Relaxed structures from a DFT study of an O vacancy near the interface of monoclinic HfO2(001) on amorphous SiO2

They can include metastable forms and reference structures, such as a clean host or a free molecule. Learned potentials proposed many of the starting structures, and made any amorphous part.

A periodic cell (Hf100O355Si78, charge -1, net moment 1 μB), relaxed in HSE06:
533
Lattice="11.5873 11.5557 0 -11.3424 11.5557 0 0 0 26.6217" pbc="T T T"
O 0.642 15.631 0.045
O -0.752 1.684 0.084
O 0.563 4.093 0.095
O 2.871 8.668 0.099
O -3.518 8.843 0.101
O 7.922 8.809 0.091
O -8.082 11.328 0.084
O 3.457 11.336 0.105
O -0.865 13.376 0.103
O 2.984 20.183 0.063
O 1.191 6.751 0.229
O 1.284 18.286 0.194
O -5.152 15.738 0.327
O 6.261 15.71 0.309
O 0.575 9.321 0.5
O 2.899 13.866 0.513
O -1.694 16.859 0.519
O 0.705 20.856 0.526
O -1.828 5.281 0.57
O 7.627 11.841 0.622
O -3.963 11.852 0.619
O -6.009 7.026 0.744
Hf -5.887 11.434 0.668
Hf 5.747 11.431 0.668
O 5.437 7.047 0.787
Hf 3.67 18.352 0.933
Hf 3.525 6.802 0.972
Hf -1.468 9.002 0.957
Hf -1.349 20.583 0.951
Hf 0.955 2.26 1.237
Hf -3.718 4.495 1.246
Hf 0.888 13.793 1.219
Hf -3.556 16.059 1.266
Hf -2.277 12.337 1.385
Hf 9.341 12.376 1.366
Hf -6.569 14.799 1.448
Hf 4.841 14.755 1.389
Hf -9.055 10.115 1.521
Hf 0.14 5.586 1.6
Hf 2.416 10.12 1.553
Hf 0.251 17.152 1.578
Hf -4.649 8.006 1.671
Hf 6.818 8.011 1.681
O 3.637 4.934 1.79
O -10.11 11.87 1.809
O 1.315 11.883 1.777
O -3.027 14.245 1.825
O 8.466 14.255 1.783
O 3.739 16.471 1.761
O -5.619 9.737 1.874
O 5.868 9.765 1.897
O -0.834 7.362 2.01
O -0.721 18.912 1.997
O -1.354 10.693 2.383
O 10.157 10.707 2.371
O -5.857 13.033 2.404
O 5.6 13.014 2.357
O -3.724 6.172 2.468
O 1.031 15.342 2.537
O -3.589 17.753 2.466
O 0.942 3.843 2.595
O -8.171 8.365 2.551
O 3.298 8.391 2.575
O -0.625 1.761 2.747
O -2.853 8.669 2.715
O 8.626 8.696 2.714
O -0.522 13.313 2.739
O 1.702 6.319 2.817
O -7.581 10.984 2.762
O 3.847 10.978 2.804
O 6.438 15.574 2.825
O 1.795 17.839 2.819
O -5.002 15.603 2.853
O -1.13 5.132 3.249
O 3.668 14.42 3.227
O -1.024 16.678 3.224
O 1.242 9.751 3.264
O -3.202 12.116 3.284
O 8.303 12.132 3.264
O -7.741 14.461 3.311
O 1.389 21.306 3.284
O -5.578 7.588 3.485
O 5.904 7.609 3.511
Hf -11.11 11.576 3.642
Hf 0.33 11.57 3.643
Hf 2.622 4.65 3.714
Hf -1.966 6.975 3.707
Hf -6.628 9.36 3.729
Hf 4.846 9.373 3.749
Hf -4.194 13.85 3.698
Hf 7.292 13.843 3.669
Hf 2.744 16.188 3.688
Hf -1.845 18.543 3.701
Hf -7.36 12.623 4.034
Hf 4.098 12.624 4.029
Hf -0.585 3.355 4.146
Hf 1.775 7.958 4.129
Hf -2.798 10.301 4.089
Hf 8.679 10.329 4.079
Hf 1.895 19.507 4.116
Hf -5.142 5.696 4.171
Hf -0.483 14.918 4.151
Hf -5.018 17.273 4.186
O -9.392 12.375 4.413
O 2.057 12.356 4.41
O -2.601 3.053 4.502
O 4.335 5.433 4.494
O -4.809 10.035 4.457
O 6.669 10.057 4.458
O -2.481 14.599 4.517
O 4.449 16.951 4.477
O -0.233 7.575 4.567
O -0.111 19.125 4.561
O -0.921 10.564 5.039
O 10.55 10.565 5.039
O 5.996 12.89 5.027
O 1.32 3.645 5.131
O -3.244 5.943 5.121
O -5.468 12.876 5.056
O 1.43 15.201 5.096
O -3.117 17.5 5.122
O -7.82 8.259 5.151
O 3.648 8.27 5.165
O -0.299 1.478 5.346
O -7.086 10.728 5.342
O -0.188 13.031 5.336
O 2.07 6.088 5.418
O -2.508 8.393 5.373
O 4.391 10.738 5.357
O -4.733 15.344 5.399
O 6.736 15.35 5.388
O 2.195 17.635 5.411
O -2.383 19.951 5.371
O 1.368 8.989 5.924
O -3.182 11.304 5.922
O 8.292 11.322 5.916
O -7.733 13.583 5.936
O 3.724 13.612 5.901
O 1.492 20.526 5.923
O -0.959 4.389 5.963
O -5.505 6.606 6.045
O -0.839 15.948 5.957
O 5.968 6.607 6.069
Hf 1.605 1.749 6.288
Hf -2.971 4.064 6.337
Hf -0.606 8.627 6.337
Hf -5.18 10.97 6.287
Hf 6.299 10.976 6.29
Hf 1.72 13.303 6.275
Hf -2.855 15.621 6.344
Hf -0.483 20.186 6.333
Hf 3.937 6.37 6.377
Hf 4.056 17.923 6.365
Hf -8.355 9.662 6.736
Hf 3.116 9.668 6.745
Hf -1.438 11.981 6.703
Hf 10.038 11.985 6.703
Hf -6.017 14.315 6.723
Hf 5.45 14.321 6.708
Hf 0.778 5.068 6.79
Hf -3.761 7.355 6.787
Hf 0.9 16.63 6.78
Hf -3.629 18.918 6.791
O -9.333 11.444 7.039
O 2.144 11.457 7.042
O 4.364 4.54 7.143
O -4.744 9.131 7.104
O 6.729 9.139 7.107
O -2.37 13.798 7.134
O 9.1 13.8 7.134
O 4.495 16.1 7.14
O -0.147 6.863 7.237
O -0.026 18.419 7.233
O -0.583 10.288 7.639
O -0.46 21.843 7.641
O 1.658 3.362 7.73
O -5.129 12.61 7.667
O 6.337 12.619 7.655
O 1.778 14.92 7.708
O -2.889 5.663 7.772
O -7.46 7.966 7.762
O 4.008 7.972 7.771
O -2.766 17.221 7.77
O -6.676 10.526 7.928
O 4.794 10.529 7.934
O 0.23 12.853 7.945
O 0.111 1.297 7.957
O 2.455 5.928 8.043
O -2.106 8.199 8.034
O -4.313 15.188 7.997
O 7.151 15.188 7.994
O 2.576 17.48 8.037
O -1.98 19.757 8.038
O 2.015 9.311 8.509
O -2.514 11.641 8.515
O 8.951 11.643 8.515
O 4.409 13.996 8.534
O 2.139 20.862 8.509
O -0.305 4.712 8.625
O -7.044 14.001 8.557
O -0.182 16.269 8.616
O -4.798 7.038 8.678
O 6.677 7.046 8.686
Hf -5.794 8.811 8.932
Hf 5.675 8.815 8.937
Hf -10.372 11.116 8.871
Hf 1.091 11.121 8.867
Hf -3.429 13.431 8.898
Hf 8.04 13.434 8.897
Hf 3.326 4.214 8.974
Hf 3.449 15.769 8.965
Hf -1.23 6.516 9.064
Hf -1.106 18.072 9.064
Hf -6.635 12.156 9.283
Hf 4.83 12.162 9.278
Hf 0.165 2.898 9.378
Hf -4.36 5.21 9.431
Hf 2.494 7.562 9.45
Hf -2.085 9.838 9.351
Hf 9.382 9.843 9.354
Hf 0.286 14.455 9.366
Hf -4.236 16.769 9.43
Hf 2.615 19.114 9.448
O -4.07 9.536 9.73
O 7.399 9.54 9.735
O -8.633 11.823 9.663
O 2.834 11.819 9.662
O -1.823 2.442 9.875
O 0.532 7.11 9.92
O -1.7 13.995 9.866
O -6.242 16.462 9.86
O 5.221 16.453 9.862
O 0.654 18.662 9.922
O -0.208 10.139 10.195
O -0.085 21.693 10.201
O 2.025 3.183 10.316
O -4.751 12.398 10.255
O 6.713 12.404 10.251
O 2.146 14.74 10.301
O -2.502 5.381 10.401
O -7.039 7.74 10.389
O 4.428 7.744 10.391
O -2.377 16.93 10.389
O -6.324 10.23 10.51
O 5.144 10.233 10.513
O 0.592 12.551 10.544
O -4.004 14.848 10.529
O 7.463 14.852 10.532
O 0.47 0.995 10.555
O 2.836 5.604 10.637
O 2.958 17.158 10.634
O -1.767 7.911 10.735
O -1.644 19.462 10.741
O 2.111 8.835 11.109
O -2.493 10.952 11.135
O 8.973 10.957 11.139
O -7.02 13.17 11.074
O 4.444 13.182 11.064
O 2.233 20.387 11.109
O -0.087 15.429 11.249
O -0.21 3.874 11.259
O -4.749 6.124 11.521
Hf -9.017 12.767 11.527
Hf 2.448 12.768 11.518
O -4.621 17.68 11.521
Hf -2.245 3.63 11.587
Hf 4.716 5.928 11.621
Hf -4.4 10.456 11.599
Hf 7.067 10.458 11.603
Hf -2.124 15.181 11.575
Hf 4.834 17.482 11.622
Hf 0.118 8.246 11.709
Hf 0.238 19.801 11.713
Hf -0.705 11.532 11.823
Hf 10.76 11.533 11.834
Hf -5.209 13.754 11.791
Hf 6.255 13.758 11.79
Hf -7.612 9.464 11.893
Hf 3.854 9.468 11.893
Hf 1.558 4.592 12.033
Hf 1.677 16.149 12.026
O -8.448 11.135 12.343
O 3.023 11.143 12.34
Hf -3.051 7.03 12.387
O -3.933 8.761 12.38
O 7.531 8.763 12.385
Hf -2.929 18.588 12.392
O -6.329 15.414 12.482
O 5.133 15.414 12.491
O 1.464 6.867 12.571
O 1.584 18.422 12.572
O -0.445 9.836 12.702
O -0.324 21.39 12.708
O -1.703 13.203 12.79
O 9.757 13.202 12.805
O 2.663 14.447 12.84
O 2.547 2.89 12.854
O -4.136 12.226 12.875
O 7.324 12.229 12.877
O -7.464 7.71 13
O 4.006 7.711 12.997
O -3.724 14.625 13.037
O 7.737 14.627 13.041
O -2.111 4.939 13.095
O -6.01 10.51 13.082
O 5.453 10.506 13.085
O -1.996 16.501 13.071
O -0.979 7.067 13.184
O -10.653 12.203 13.163
O 0.809 12.201 13.152
O -0.857 18.623 13.195
O 3.293 5.389 13.267
O 3.41 16.944 13.27
Si -7.337 14.668 13.54
Si 4.117 14.663 13.538
Si 2.72 6.879 13.583
O -6.557 13.161 13.602
O 4.898 13.155 13.597
Si -3.09 13.258 13.637
Si 8.367 13.259 13.645
Si 2.837 18.434 13.589
O 0.477 4.778 13.659
O 0.594 16.33 13.651
Si -0.875 5.578 13.945
Si -0.762 17.123 13.935
Si -6.309 11.611 14.229
Si 5.145 11.608 14.229
O 1.6 9.81 14.262
O 1.717 21.366 14.277
O -3.398 6.921 14.368
O -3.275 18.47 14.373
Si -10.645 11.27 14.473
Si 0.814 11.265 14.459
O 2.307 7.395 15.061
O -0.691 10.995 15.051
O 10.78 11.005 15.066
O -7.545 11.067 15.071
O 3.91 11.06 15.071
O -7.422 15.088 15.052
O 4.007 15.067 15.053
O 2.419 18.952 15.067
O -3.139 13.232 15.26
O 8.306 13.233 15.269
O -5.202 11.801 15.378
O 6.248 11.798 15.381
O -1.049 5.375 15.547
Si 1.613 8.784 15.529
O -0.968 16.877 15.527
Si 1.739 20.347 15.548
O -2.508 9.085 15.586
O 8.971 9.085 15.554
O -9.839 11.945 15.728
O 1.615 11.941 15.718
Si -3.251 7.64 15.783
Si -3.104 19.196 15.782
O 0.067 8.623 15.944
Si -1.112 9.75 16.009
O 0.2 20.204 15.999
Si -0.994 21.318 16.021
Si -4.443 12.933 16.225
Si 6.998 12.934 16.231
Si -8.563 11.12 16.305
Si 2.886 11.113 16.299
O -4.71 7.84 16.427
O -5.334 14.284 16.443
O 6.105 14.286 16.437
O 6.791 7.825 16.453
Si -6.724 15.132 16.493
Si 4.71 15.125 16.489
O -8.987 9.586 16.676
O 2.452 9.583 16.673
O 4.791 5.147 16.805
O 4.872 16.698 16.792
O -2.459 6.853 16.989
O -2.278 18.432 16.98
Si -1.219 5.829 17.088
Si -1.085 17.352 17.064
O -1.2 10.306 17.505
O 10.19 10.323 17.508
O -7.81 14.512 17.499
O 3.633 14.502 17.505
O 0.316 18.015 17.524
O 0.127 6.569 17.595
O -7.931 11.871 17.572
O 3.515 11.861 17.57
O -6.899 7.683 17.685
O 4.581 7.695 17.666
O -4.112 12.31 17.677
O 7.305 12.321 17.692
Si -5.393 8.304 17.797
Si 6.095 8.285 17.816
Si 4.188 6.141 17.938
O -5.163 9.891 17.875
O 6.334 9.87 17.903
Si 4.326 17.678 17.965
O 2.603 5.995 18.09
O -1.444 4.663 18.234
O -1.356 16.211 18.227
O 2.758 17.5 18.212
Si -8.257 13.244 18.375
Si 3.18 13.231 18.372
O 1.512 1.715 18.7
Si -4.422 11.069 18.7
Si 7.021 11.08 18.724
O 1.607 13.249 18.696
Si 1.198 6.362 18.777
Si 1.306 17.878 18.785
Si -1.393 10.559 19.07
Si 10.047 10.596 19.078
O 6.642 7.648 19.217
O -4.807 7.697 19.195
O 4.917 5.658 19.291
O 5.146 17.189 19.265
O -2.991 10.654 19.352
O 8.456 10.721 19.395
O 10.864 11.936 19.425
O -0.607 11.907 19.459
O 1.349 7.705 19.641
O 1.387 19.254 19.595
Si -0.745 4.369 19.704
O 0.662 5.172 19.726
O -7.342 13.292 19.686
O 4.076 13.279 19.695
Si -0.679 15.907 19.702
Si 0.395 1.457 19.85
O 0.717 16.727 19.755
O -0.707 9.36 19.919
O -5.48 11.41 19.86
O 5.925 11.387 19.865
Si 0.496 13.007 19.853
O -0.63 20.942 19.92
O -0.431 2.825 20.009
O -0.343 14.365 19.988
Si -5.304 6.435 20.072
Si 6.106 6.396 20.088
O -4.024 16.936 20.345
O -4.051 5.48 20.356
O -9.672 10.095 20.388
Si 0.737 8.904 20.505
O 1.821 10.118 20.464
Si 0.814 20.455 20.481
Si -6.515 12.331 20.68
Si 4.929 12.346 20.689
O -1.62 16.34 20.945
O -1.657 4.855 20.952
O -10.146 12.515 21.183
O 1.301 12.549 21.203
O -6.003 6.83 21.487
O 5.447 6.793 21.521
Si -9.258 11.182 21.534
O -7.658 11.487 21.482
O 5.952 13.282 21.499
Si -3.12 5.012 21.589
Si 2.191 11.233 21.595
O 3.794 11.55 21.565
O -5.537 13.238 21.569
Si -3.081 16.51 21.587
O -6.192 15.719 22.003
O 5.358 15.759 21.987
O 0.639 20.009 22.029
O 0.552 8.47 22.056
O -3.676 15.121 22.232
O 7.875 15.143 22.152
Si 6.372 14.557 22.373
Si -5.185 14.528 22.451
Si 4.997 5.665 22.595
Si 5.154 17.26 22.569
O -3.159 6.171 22.743
O -3.091 17.717 22.692
O -9.692 10.508 22.941
O 1.7 10.604 23.026
O 3.515 5.833 23.137
O 3.657 17.376 23.096
Si 0.737 9.324 23.415
Si 0.847 20.887 23.381
O -5.475 5.84 23.862
O -0.706 9.794 23.947
O 6.173 14.017 23.893
O -5.36 17.312 23.875
O -0.586 21.431 23.861
Si -4.08 6.599 24.029
O -5.451 14.024 23.97
Si -3.986 18.118 24.001
O 7.033 8.115 24.265
O -4.356 8.164 24.274
O -1.206 12.239 24.325
O 10.061 12.307 24.349
O 1.82 16.216 24.349
O 1.618 4.827 24.379
O 8.246 10.328 24.438
O -0.115 14.524 24.416
O -0.021 2.833 24.457
O -3.205 10.412 24.481
Si 3.328 16.718 24.548
Si 3.152 5.206 24.596
O 1.332 8.409 24.601
O -7.932 12.923 24.6
O 3.645 12.98 24.593
O 1.39 19.958 24.588
Si 9.751 10.768 24.745
O -0.64 17.04 24.746
O -0.869 5.307 24.785
Si -1.676 10.756 24.79
Si 4.923 13.979 24.894
O 4.256 15.435 24.905
Si -6.731 13.95 24.956
O -7.364 15.427 25.005
Si -0.278 1.402 25.143
Si 0.328 4.266 25.098
O -10.33 11.964 25.138
Si 0.445 15.9 25.059
Si -0.256 13.154 25.212
Si -4.206 9.424 25.302
Si 7.247 9.372 25.281
O -3.197 17.569 25.305
O -3.356 6.015 25.363
O 3.459 6.255 25.727
O -5.536 10.204 25.729
O 5.948 10.2 25.717
O 1.249 12.633 25.685
O 3.56 17.752 25.704
Si -1.794 6.148 25.796
Si -1.657 17.765 25.765
Si -8.934 12.558 25.895
O -1.312 7.652 26.005
Si 2.887 12.654 25.992
O -1.201 19.271 25.992
Si 1.38 8.224 26.201
Si 1.477 19.772 26.182
O 9.935 10.712 26.364
O -1.526 10.753 26.406
O -6.28 13.432 26.45
O 5.333 13.387 26.364
